Relaxed surfaces of Cs2BeO2 (P21/c)

Miller indices refer to the conventional cell with roughly a = 8.1 Å, b = 6.1 Å, c = 11.7 Å, beta = 131.1°. A slab's termination, or an adsorbate's site, needn't be the most stable one. Unless it was free, the lattice is the bulk crystal's, which may come from another functional.

A (011) slab (12 Be, 24 Cs and 24 O atoms), relaxed in r2SCAN:
60
Lattice="8.2512 0 0 0.3053 10.7595 0 0 0 31.0946" pbc="T T F"
Cs 5.735 8.23 8.246
Cs 1.397 2.268 9.061
Cs 1.152 9.166 9.348
Cs 5.125 3.637 9.533
O 6.839 10.422 9.735
O 4.095 9.848 9.792
Be 5.43 10.634 10.205
O 6.098 6.245 10.282
O 7.986 4.182 10.362
Be 7.487 5.692 10.437
O 2.505 4.377 10.629
Be 1.114 4.948 10.64
Be 3.221 0.028 10.921
O 0.579 6.428 10.873
O 1.793 0.247 11.346
O 4.552 0.77 11.398
Cs 3.479 7.017 11.358
Cs 7.41 1.47 11.889
Cs 6.952 8.362 12.057
Cs 2.744 2.533 12.823
Cs 5.859 4.813 13.243
Cs 1.841 9.657 14.012
Cs 1.116 5.833 14.226
Cs 5.071 0.192 14.644
O 4.037 6.68 14.586
O 6.795 7.153 14.711
Be 5.381 7.291 15.191
O 7.997 0.826 15.285
O 6.055 2.838 15.339
Be 7.46 2.316 15.431
Be 1.097 1.591 15.664
O 2.501 1.069 15.755
O 0.559 3.08 15.81
Be 3.481 7.375 15.903
O 2.067 7.513 16.383
Cs 3.485 3.715 16.451
O 4.825 7.986 16.509
Cs 7.745 8.833 16.868
Cs 7.021 5.009 17.082
Cs 3.003 9.853 17.851
Cs 5.812 1.373 18.272
Cs 1.91 6.304 19.038
Cs 1.146 2.437 19.206
O 4.004 3.137 19.697
O 6.763 3.659 19.749
Cs 5.383 7.649 19.736
Be 5.335 3.878 20.174
O 8.282 8.238 20.221
Be 7.747 9.718 20.455
O 6.357 10.289 20.465
Be 1.375 8.974 20.658
O 0.876 10.484 20.732
O 2.763 8.421 20.813
Be 3.432 4.032 20.889
O 4.766 4.818 21.303
O 2.023 4.244 21.359
Cs 3.432 0.269 21.562
Cs 7.71 5.5 21.747
Cs 7.16 1.639 22.034
Cs 3.127 6.436 22.849

A (010) slab (8 Be, 16 Cs and 16 O atoms), relaxed in r2SCAN:
40
Lattice="8.2512 0 0 0.3053 8.8825 0 0 0 26.9671" pbc="T T F"
Cs 7.064 7.633 8.31
Cs 3.415 6.126 8.489
O 6.093 5.082 8.669
Cs 5.151 2.51 9.02
Be 7.503 4.662 8.962
O 0.576 5.542 8.975
Be 1.145 4.141 9.442
Cs 1.545 1.041 9.469
O 8.049 3.296 9.555
O 2.564 3.71 9.704
O 6.762 8.387 11.044
O 3.979 7.987 11.195
Cs 5.676 5.62 11.531
Be 5.361 8.748 11.455
Cs 1.085 6.909 11.682
Be 3.181 0.292 12.132
Cs 7.386 2.025 12.184
O 4.553 1.054 12.395
O 1.772 0.686 12.482
Cs 2.708 3.392 12.551
Cs 6.986 7.833 14.416
O 6.05 5.127 14.485
O 0.58 5.495 14.572
Be 7.459 4.734 14.835
Cs 3.413 6.466 14.783
Cs 5.058 2.468 15.285
Cs 1.398 1.179 15.436
Be 1.083 4.307 15.513
O 7.952 3.546 15.772
O 2.483 3.946 15.923
O 6.842 8.151 17.263
O 4.076 7.737 17.412
Cs 5.823 5.482 17.498
Be 5.424 8.583 17.525
Cs 1.178 6.951 17.948
Be 3.225 0.22 18.006
O 4.549 1.101 17.992
O 1.815 0.641 18.298
Cs 7.388 1.685 18.478
Cs 2.786 3.192 18.658

A (11-1) slab (12 Be, 24 Cs and 24 O atoms), relaxed in r2SCAN with the first 20 atoms held:
60
Lattice="8.8878 0 0 -0.2834 10.2406 0 0 0 30.4291" pbc="T T F"
Cs 6.928 2.742 13.079
O 4.934 6.862 13.22
Cs 2.342 8.17 13.498
Cs 7.757 6.292 13.886
O 0.632 2.619 14.411
Be 4.624 5.964 14.383
O 7.978 0.292 14.586
Cs 3.454 1.814 14.758
Be 0.322 1.241 14.923
O 5.496 4.796 15.039
O 3.392 6.004 15.39
Be 8.566 9.559 15.506
Cs 5.433 8.987 15.671
O 1.194 0.268 15.844
Be 4.263 4.836 16.046
O 8.256 8.182 16.018
Cs 1.131 4.509 16.544
Cs 6.545 2.63 16.931
O 3.954 3.938 17.209
Cs 1.96 8.059 17.35
Cs 7.03 9.199 8.449
Cs 7.503 2.887 8.703
O 4.899 3.411 8.661
Cs 2.316 4.268 8.773
Be 4.663 2.41 9.74
Cs 3.145 8.802 9.746
O 0.454 9.219 9.799
O 5.514 1.157 10.248
O 7.743 7.02 10.172
Be 0.229 7.786 10.197
Be 8.724 5.834 10.604
Cs 5.469 5.492 10.727
O 1.226 6.646 10.659
O 3.525 2.476 10.843
O 8.435 4.403 10.947
Be 4.321 1.192 11.318
Cs 1.065 1.139 11.595
Cs 6.329 9.238 12.117
O 3.954 0.183 12.36
Cs 2.098 4.515 12.566
Cs 6.79 6.286 17.863
O 5.217 0.376 18.069
Cs 2.559 1.562 18.312
Cs 7.823 9.661 18.834
Be 4.567 9.609 19.111
O 0.453 6.397 19.482
O 5.363 8.324 19.586
Cs 3.419 5.308 19.703
O 7.662 4.154 19.77
Be 0.164 4.967 19.825
Be 8.658 3.014 20.232
O 3.374 9.643 20.181
O 1.144 3.78 20.257
O 8.434 1.582 20.63
Cs 5.743 1.998 20.683
Be 4.225 8.391 20.69
Cs 6.572 6.532 21.656
Cs 1.385 7.914 21.726
O 3.989 7.389 21.768
Cs 1.858 1.601 21.98

A (001) slab (8 Be, 16 Cs and 16 O atoms), relaxed in r2SCAN with the first 20 atoms held:
40
Lattice="6.0718 0 0 0 8.2512 0 0 0 33.6813" pbc="T T F"
Cs 5.812 0.807 12.631
Cs 2.494 6.707 13.541
O 5.573 3.707 13.582
O 5.332 6.467 14.049
Be 5.737 5.066 14.407
Be 0.335 3.186 14.833
O 0.74 1.784 15.191
Cs 3.578 1.544 15.699
O 0.499 4.544 15.658
Cs 0.26 7.444 16.609
Cs 3.296 5.085 17.073
Cs 0.542 2.734 17.983
O 3.535 7.985 18.023
O 3.776 2.494 18.49
Be 3.371 1.093 18.848
Be 2.701 7.464 19.274
O 2.296 6.062 19.632
O 2.537 0.571 20.099
Cs 5.53 5.822 20.14
Cs 2.776 3.471 21.05
Cs 3.261 4.565 8.474
Cs 0.241 0.771 8.733
O 3.991 7.625 9.452
O 4.033 2.17 9.726
Be 3.481 0.793 9.985
Be 2.843 7.155 10.427
O 2.456 5.749 10.801
O 2.319 0.308 10.976
Cs 5.65 5.419 11.198
Cs 2.758 3.13 12.17
Cs 5.794 1.149 21.511
Cs 2.614 7.111 22.483
O 5.355 3.971 22.706
O 5.492 6.78 22.88
Be 5.879 5.374 23.255
Be 0.445 3.485 23.696
O 0.997 2.108 23.955
O 0.955 4.904 24.229
Cs 3.277 3.507 24.948
Cs 0.225 7.964 25.208
